Relaxed structures: P-43m Cu3VSe4(110) on Fd-3m La2Hf2O7(110)

2 cells of Cu3VSe4(110) on 1 of La2Hf2O7(110), with [1-10] along [1-10]; the film is strained by −3.2% and −3.2% in the plane and +2.7% along its normal. The learned potential PET-MAD placed the film on the substrate, for up to three pairs of terminations. DFT then relaxed up to 6 Å on each side of the interface, with the rest of the substrate held and the rest of the film rigid, and the same atoms of each slab alone.

The interface (36 Cu, 20 Hf, 20 La, 70 O, 48 Se and 12 V atoms), relaxed in r2SCAN+rVV10:
206
Lattice="7.5917 0 0 0 10.7363 0 0 0 60.48" pbc="T T F"
O 1.687 8.109 7.899
O 5.905 8.106 7.904
La 3.79 9.571 8.109
Hf 7.59 9.229 8.242
O 1.476 0.012 8.46
O 6.118 0.011 8.458
O 3.797 0.723 9.737
La 1.924 6.697 9.87
La 5.668 6.697 9.869
O 3.793 8.301 9.926
O 0 2.124 9.99
O 3.796 5.185 9.98
O 0.001 5.505 10.007
Hf 1.805 1.203 10.06
Hf 5.788 1.2 10.06
O 0.002 8.545 10.054
O 2.256 2.701 11.425
O 5.335 2.703 11.422
O 1.581 10.7 11.562
O 6.01 10.699 11.564
La 7.59 4.045 11.725
Hf 3.795 4.097 11.751
Hf 0 9.323 11.952
La 3.795 9.255 11.966
O 2.236 5.364 12.248
O 5.355 5.362 12.25
O 1.579 8.074 12.238
O 6.014 8.072 12.236
O 3.796 0 13.771
La 1.898 1.342 13.771
La 5.694 1.342 13.771
O 0 2.684 13.771
O 3.796 3.165 13.771
O 0 5.849 13.771
Hf 1.898 6.71 13.771
Hf 5.694 6.71 13.771
O 3.796 7.572 13.771
O 0 10.256 13.771
O 2.238 5.368 15.33
O 5.354 5.368 15.33
O 1.558 8.052 15.33
O 6.034 8.052 15.33
La 0 4.026 15.669
Hf 3.796 4.026 15.669
Hf 0 9.394 15.669
La 3.796 9.394 15.669
O 1.558 0 16.009
O 6.034 0 16.009
O 2.238 2.684 16.009
O 5.354 2.684 16.009
O 3.796 0.481 17.567
Hf 1.898 1.342 17.567
Hf 5.694 1.342 17.567
O 0 2.203 17.567
O 3.796 4.887 17.567
O 0 5.368 17.567
La 1.898 6.71 17.567
La 5.694 6.71 17.567
O 3.796 8.052 17.567
O 0 8.533 17.567
O 1.558 0 19.125
O 6.034 0 19.125
O 2.238 2.684 19.125
O 5.354 2.684 19.125
La 0 4.026 19.465
Hf 3.796 4.026 19.465
Hf 0 9.394 19.465
La 3.796 9.394 19.465
O 2.238 5.368 19.805
O 5.354 5.368 19.805
O 1.558 8.052 19.805
O 6.034 8.052 19.805
La 1.925 1.412 21.344
La 5.664 1.415 21.338
O 0.004 5.879 21.323
O 3.796 0.013 21.371
O 0 2.712 21.4
O 3.796 3.177 21.391
Hf 1.894 6.67 21.356
Hf 5.701 6.666 21.357
O 3.797 7.57 21.368
O 0.001 10.285 21.354
O 2.237 5.344 22.885
O 5.383 5.33 22.892
O 1.574 8.041 22.926
O 6.034 8.046 22.884
Hf 0.002 9.318 23.153
La 3.818 9.264 23.197
La 0.001 4.03 23.438
Hf 3.8 4.111 23.406
O 1.577 10.707 23.571
O 5.994 10.7 23.559
O 2.242 2.72 23.711
O 5.319 2.685 23.708
Hf 1.791 1.232 25.041
Hf 5.748 1.202 25.032
O 7.557 2.107 25.141
O 0.049 5.51 25.116
O 7.515 8.618 25.08
O 3.813 5.167 25.15
La 1.975 6.704 25.227
O 3.772 0.713 25.334
La 5.708 6.693 25.272
O 3.891 8.293 25.256
O 1.456 0.061 26.678
O 6.128 10.674 26.657
Hf 0.055 9.2 26.923
O 1.75 8.189 27.091
La 3.512 9.706 27.107
O 6.441 7.682 27.389
Cu 5.962 0.446 28.484
Se 4.167 1.922 28.611
Se 3.64 6.961 28.717
Cu 5.944 6.552 28.812
Se 6.278 4.783 30.344
Cu 4.174 8.549 30.437
Se 6.211 9.853 30.365
Se 2.34 10.04 30.414
V 4.285 0.544 30.489
Cu 4.438 3.235 30.561
V 4.154 5.833 30.608
Se 2.373 4.396 30.693
Cu 6.225 0.364 32.444
Se 4.359 1.807 32.444
Cu 2.406 0.459 32.508
Cu 6.154 5.846 32.498
Se 4.246 7.272 32.471
Se 0.486 1.832 32.571
Cu 2.369 5.829 32.562
Se 0.47 7.216 32.58
V 0.472 0.503 34.511
Cu 0.467 3.18 34.51
Se 2.4 4.532 34.51
Se 6.129 4.528 34.509
V 0.472 5.872 34.511
Cu 0.467 8.548 34.51
Se 2.4 9.9 34.51
Se 6.129 9.896 34.509
Cu 2.374 0.433 36.523
Cu 6.171 0.432 36.522
Se 0.476 1.829 36.453
Cu 2.374 5.801 36.523
Cu 6.171 5.8 36.522
Se 0.476 7.198 36.453
Se 4.273 1.827 36.594
Se 4.273 7.196 36.594
V 4.268 0.503 38.537
Cu 4.263 3.18 38.537
Se 2.333 4.528 38.536
Se 6.196 4.532 38.536
V 4.268 5.872 38.537
Cu 4.263 8.548 38.537
Se 2.333 9.896 38.536
Se 6.196 9.9 38.536
Cu 2.375 0.432 40.548
Cu 6.17 0.433 40.549
Se 4.272 1.829 40.479
Cu 2.375 5.8 40.548
Cu 6.17 5.801 40.549
Se 4.272 7.198 40.479
Se 0.477 1.827 40.62
Se 0.477 7.196 40.62
V 0.472 0.503 42.563
Cu 0.467 3.18 42.563
Se 2.4 4.532 42.562
Se 6.129 4.528 42.562
V 0.472 5.872 42.563
Cu 0.467 8.548 42.563
Se 2.4 9.9 42.562
Se 6.129 9.896 42.562
Se 0.476 1.829 44.505
Se 0.476 7.198 44.505
Cu 2.374 0.433 44.575
Cu 6.171 0.432 44.575
Se 4.273 1.827 44.646
Cu 2.374 5.801 44.575
Cu 6.171 5.8 44.575
Se 4.273 7.196 44.646
V 4.268 0.503 46.589
Cu 4.263 3.18 46.589
Se 2.333 4.528 46.588
Se 6.196 4.532 46.588
V 4.268 5.872 46.589
Cu 4.263 8.548 46.589
Se 2.333 9.896 46.588
Se 6.196 9.9 46.588
Se 4.269 1.827 48.523
Se 4.269 7.195 48.523
Cu 2.352 0.448 48.59
Cu 6.154 0.39 48.624
Cu 2.352 5.816 48.59
Cu 6.154 5.758 48.624
Se 0.441 1.834 48.717
Se 0.441 7.202 48.717
V 0.44 0.471 50.625
Se 2.455 4.488 50.561
V 0.44 5.839 50.625
Se 2.455 9.856 50.561
Cu 0.469 3.161 50.697
Se 6.143 4.566 50.68
Cu 0.469 8.529 50.697
Se 6.143 9.934 50.68
Cu 2.475 0.822 52.102
Cu 2.475 6.19 52.102
Se 0.456 1.756 52.604
Se 0.456 7.124 52.604

The strained slab of P-43m Cu3VSe4(110) alone (36 Cu, 48 Se and 12 V atoms), relaxed in r2SCAN+rVV10:
96
Lattice="7.5917 0 0 0 10.7363 0 0 0 38.4" pbc="T T F"
Se 4.718 1.797 7.265
Se 4.717 7.165 7.265
Se 2.354 4.683 8.801
Se 2.354 10.052 8.8
V 4.331 0.499 9.057
Cu 4.144 3.224 9.076
Se 6.277 4.562 9.053
V 4.331 5.867 9.057
Cu 4.145 8.592 9.076
Se 6.277 9.93 9.053
Cu 6.365 2.214 9.33
Cu 6.365 7.582 9.33
Cu 2.332 0.332 10.937
Cu 2.332 5.7 10.938
Cu 6.113 0.431 11.063
Se 0.499 1.839 11.063
Se 4.182 1.832 11.053
Cu 6.112 5.799 11.063
Se 0.499 7.207 11.063
Se 4.182 7.2 11.053
V 0.466 0.489 13.018
Cu 0.461 3.166 13.018
Se 2.394 4.518 13.018
Se 6.123 4.514 13.017
V 0.466 5.858 13.018
Cu 0.461 8.534 13.018
Se 2.394 9.886 13.018
Se 6.123 9.882 13.017
Cu 2.368 0.419 15.03
Cu 6.165 0.418 15.03
Se 0.47 1.815 14.96
Cu 2.368 5.787 15.03
Cu 6.165 5.786 15.03
Se 0.47 7.184 14.96
Se 4.267 1.813 15.102
Se 4.267 7.182 15.102
V 4.261 0.489 17.044
Cu 4.256 3.166 17.044
Se 2.327 4.514 17.043
Se 6.19 4.518 17.044
V 4.261 5.858 17.044
Cu 4.256 8.534 17.044
Se 2.327 9.882 17.043
Se 6.19 9.886 17.044
Se 4.266 1.815 18.986
Se 4.266 7.184 18.986
Cu 2.369 0.418 19.056
Cu 6.163 0.419 19.056
Se 0.471 1.813 19.128
Cu 2.369 5.786 19.056
Cu 6.163 5.787 19.056
Se 0.471 7.182 19.128
V 0.466 0.489 21.07
Cu 0.461 3.166 21.07
Se 2.394 4.518 21.07
Se 6.123 4.514 21.069
V 0.466 5.858 21.07
Cu 0.461 8.534 21.07
Se 2.394 9.886 21.07
Se 6.123 9.882 21.069
Se 0.47 1.815 23.013
Se 0.47 7.184 23.013
Cu 2.368 0.419 23.082
Cu 6.165 0.418 23.082
Cu 2.368 5.787 23.082
Cu 6.165 5.786 23.082
Se 4.267 1.813 23.154
Se 4.267 7.182 23.154
V 4.261 0.489 25.097
Cu 4.256 3.166 25.096
Se 2.327 4.514 25.095
Se 6.19 4.518 25.096
V 4.261 5.858 25.097
Cu 4.256 8.534 25.096
Se 2.327 9.882 25.095
Se 6.19 9.886 25.096
Se 4.263 1.813 27.03
Se 4.263 7.181 27.03
Cu 2.346 0.434 27.097
Cu 6.148 0.376 27.132
Cu 6.148 5.744 27.132
Cu 2.346 5.802 27.097
Se 0.434 1.82 27.224
Se 0.434 7.188 27.224
V 0.434 0.457 29.132
Se 2.449 4.474 29.069
V 0.434 5.825 29.132
Se 2.449 9.842 29.069
Cu 0.462 3.147 29.205
Se 6.137 4.552 29.187
Cu 0.462 8.515 29.205
Se 6.137 9.92 29.187
Cu 2.468 0.808 30.609
Cu 2.468 6.176 30.609
Se 0.449 1.742 31.111
Se 0.449 7.11 31.111
